Relaxed structures from a DFT study of perovskite SrSnO3; (001) film at -3% biaxial strain

They can include metastable forms, forms that only their symmetry keeps from distorting, and reference structures, such as a clean host or a free molecule. Many lattices were held, and may come from another functional. Learned potentials proposed many of the starting structures, and made any amorphous part.

A crystal, started in the perovskite structure (SrSnO3), loosely relaxed in PBEsol while clamped as a (001) film:
{"group": "Pnma", "cell": {"a": 5.548, "b": 8.309, "c": 5.548}, "sites": [["O", "4c", 0.0102, 0.25, 0.9424], ["O", "8d", 0.1983, 0.0312, 0.3019], ["Sn", "4a", 0, 0, 0], ["Sr", "4c", 0.0307, 0.75, 0.505]]}

A crystal, started in the perovskite structure (SrSnO3), relaxed in PBEsol while clamped as a (001) film:
{"group": "I4/mcm", "cell": {"a": 5.548, "c": 8.361}, "sites": [["O", "4a", 0, 0, 0.25], ["O", "8h", 0.1868, 0.3132, 0.5], ["Sn", "4c", 0, 0, 0], ["Sr", "4b", 0, 0.5, 0.25]]}

A crystal, started in the perovskite structure (SrSnO3), relaxed in r2SCAN+rVV10 while clamped as a (001) film:
{"group": "I4/mcm", "cell": {"a": 5.539, "c": 8.34}, "sites": [["O", "4a", 0, 0, 0.25], ["O", "8h", 0.1901, 0.3099, 0.5], ["Sn", "4c", 0, 0, 0], ["Sr", "4b", 0, 0.5, 0.25]]}

A crystal, started in the perovskite structure (SrSnO3), relaxed in LDA while clamped as a (001) film:
{"group": "I4/mcm", "cell": {"a": 5.495, "c": 8.285}, "sites": [["O", "4a", 0, 0, 0.25], ["O", "8h", 0.186, 0.314, 0.5], ["Sn", "4c", 0, 0, 0], ["Sr", "4b", 0, 0.5, 0.25]]}
